Relaxed surfaces of Al2PAs (P3m1)

Miller indices refer to the conventional cell with roughly a = 3.9 Å, c = 6.5 Å. A slab's termination, or an adsorbate's site, needn't be the most stable one. Unless it was free, the lattice is the bulk crystal's, which may come from another functional.

A (10-10) slab (10 Al, 5 As and 5 P atoms), relaxed in r2SCAN with the first 8 atoms held:
20
Lattice="3.9362 0 0 0 6.4674 0 0 0 28.6916" pbc="T T F"
Al 1.968 3.122 11.505
As 1.968 5.584 11.505
P 1.968 2.362 13.778
Al 1.968 6.448 13.778
Al 0 3.122 14.914
As 0 5.584 14.914
P 0 2.362 17.186
Al 0 6.448 17.186
P 1.968 2.504 6.88
Al 1.968 0.337 7.45
As 0 5.568 8.048
Al 0 3.055 8.071
P 0 2.378 10.385
Al 0 6.467 10.377
Al 1.968 3.157 18.273
As 1.968 5.622 18.365
P 1.968 2.378 20.562
Al 1.968 6.396 20.725
Al 0 3.554 21.164
As 0 5.738 22.024

A (11-20) slab (14 Al, 7 As and 7 P atoms), relaxed in r2SCAN:
28
Lattice="6.4674 0 0 0 6.8177 0 0 0 25.7285" pbc="T T F"
As 5.602 2.132 6.678
P 2.366 4.607 6.916
Al 0.163 4.163 7.385
Al 3.39 2.624 7.469
Al 6.394 1.184 8.801
Al 3.059 5.663 8.902
As 5.542 5.704 8.893
P 2.324 1.133 8.956
Al 3.078 2.284 10.925
As 5.551 2.272 10.856
P 2.321 4.559 10.907
Al 6.403 4.564 10.897
P 2.314 1.139 12.864
Al 6.398 1.162 12.864
Al 3.073 5.686 12.864
As 5.536 5.701 12.864
Al 3.078 2.284 14.804
P 2.321 4.559 14.822
Al 6.403 4.564 14.832
As 5.551 2.272 14.873
P 2.324 1.133 16.773
Al 3.059 5.663 16.826
As 5.542 5.704 16.835
Al 6.394 1.184 16.928
Al 3.39 2.624 18.259
Al 0.163 4.163 18.344
P 2.366 4.607 18.812
As 5.602 2.132 19.05

A (01-13) slab (28 Al, 14 As and 14 P atoms), relaxed in r2SCAN with the first 24 atoms held:
56
Lattice="7.8724 0 0 -1.9681 12.0999 0 0 0 25.3364" pbc="T T F"
As 0 10.668 10.604
As 3.936 10.668 10.604
P 0 5.104 10.898
P 3.936 5.104 10.898
Al 1.968 6.47 10.863
Al 5.904 6.47 10.863
Al 1.968 0.95 11.088
Al 5.904 0.95 11.088
As 0 1.449 12.426
As 3.936 1.449 12.426
P 1.968 7.985 12.72
P 5.904 7.985 12.72
Al 0 9.351 12.685
Al 3.936 9.351 12.685
Al 0 3.831 12.91
Al 3.936 3.831 12.91
As 1.968 4.33 14.248
As 5.904 4.33 14.248
Al 0 0.133 14.507
Al 3.936 0.133 14.507
P 0 10.866 14.542
P 3.936 10.866 14.542
Al 1.968 6.712 14.732
Al 5.904 6.712 14.732
As -0.7 4.674 6.78
As 4.636 4.674 6.782
P 1.955 11.402 7.166
P 5.915 11.434 7.155
Al 5.897 0.334 7.809
Al 1.974 0.396 7.803
Al -0.127 6.677 7.933
Al 4.064 6.677 7.936
As 1.968 7.677 8.652
As 5.905 7.895 8.824
Al -0.078 3.624 8.982
Al 4.015 3.626 8.985
P 1.97 2.362 9.065
P 5.903 2.228 9.153
Al 1.966 10.185 9.176
Al 5.906 10.308 9.207
As 3.935 7.299 16.048
As 0.001 7.28 16.054
P -0.013 1.668 16.329
P 3.949 1.668 16.329
Al 1.968 3.013 16.355
Al 5.904 3.018 16.392
Al 0 9.67 16.733
Al 3.936 9.733 16.686
Al 0.004 5.442 17.635
Al 3.933 5.458 17.616
Al 0.692 0.066 17.895
Al 3.244 0.067 17.895
As 2.015 9.951 18.14
As 5.858 9.951 18.139
P 1.973 4.378 18.279
P 5.899 4.396 18.293

A (10-13) slab (28 Al, 14 As and 14 P atoms), relaxed in r2SCAN with the first 24 atoms held:
56
Lattice="7.8724 0 0 1.9681 12.0999 0 0 0 25.4249" pbc="T T F"
Al 1.968 6.086 10.604
Al 5.904 6.086 10.604
As 3.936 10.283 10.863
As 7.872 10.283 10.863
Al 1.968 11.705 10.986
Al 5.904 11.705 10.986
P 1.968 3.759 11.177
P 5.904 3.759 11.177
Al 3.936 3.205 12.426
Al 7.872 3.205 12.426
As 1.968 7.402 12.685
As 5.904 7.402 12.685
Al 3.936 8.824 12.808
Al 7.872 8.824 12.808
P 3.936 0.878 12.999
P 7.872 0.878 12.999
Al 1.968 0.324 14.248
Al 5.904 0.324 14.248
As 3.936 4.521 14.507
As 7.872 4.521 14.507
Al 1.968 5.943 14.63
Al 5.904 5.943 14.63
P 3.936 10.097 14.821
P 7.872 10.097 14.821
As 1.974 3.905 6.971
As 5.898 3.886 6.992
P 2.004 9.278 7.402
P 5.869 9.278 7.402
Al 6.597 11.413 7.582
Al 9.147 11.414 7.582
Al 7.869 5.013 7.741
Al 3.939 5.033 7.757
Al 7.872 8.931 8.65
Al 3.936 9.007 8.705
As 3.914 1.118 9.046
As 7.894 1.119 9.045
Al 1.969 2.579 9.042
Al 5.904 2.556 9.077
P 7.873 6.645 9.41
P 3.936 6.67 9.413
Al 5.903 9.706 16.118
Al 1.97 9.565 16.162
As 5.905 1.55 16.317
As 1.966 1.752 16.418
Al 4.051 3.077 16.528
Al 7.756 3.079 16.525
P 5.903 7.374 16.537
P 1.968 7.121 16.729
Al 4.081 6.191 17.34
Al 7.727 6.189 17.335
Al 7.88 11.726 17.745
Al 3.93 11.829 17.736
As 1.995 10.578 18.407
As 5.88 10.608 18.408
P 4.759 4.304 18.475
P 7.05 4.304 18.473
